Relaxed surfaces of TaWPS (Pmm2)

Miller indices refer to the conventional cell with roughly a = 3.3 Å, b = 3.3 Å, c = 5.7 Å. A slab's termination, or an adsorbate's site, needn't be the most stable one. Unless it was free, the lattice is the bulk crystal's, which may come from another functional.

A (001) slab (3 P, 3 S, 3 Ta and 3 W atoms), relaxed in r2SCAN with the first 4 atoms held:
12
Lattice="3.2445 0 0 0 3.2479 0 0 0 30.0276" pbc="T T F"
S 1.622 1.624 13.13
Ta 0 0 14.127
P 0 1.624 16.007
W 1.622 0 16.897
S 1.622 1.624 7.364
Ta 0 0 8.488
P 0 1.624 10.327
W 1.622 0 11.198
S 1.622 1.624 18.84
Ta 0 0 19.881
P 0 1.624 21.795
W 1.622 0 22.374
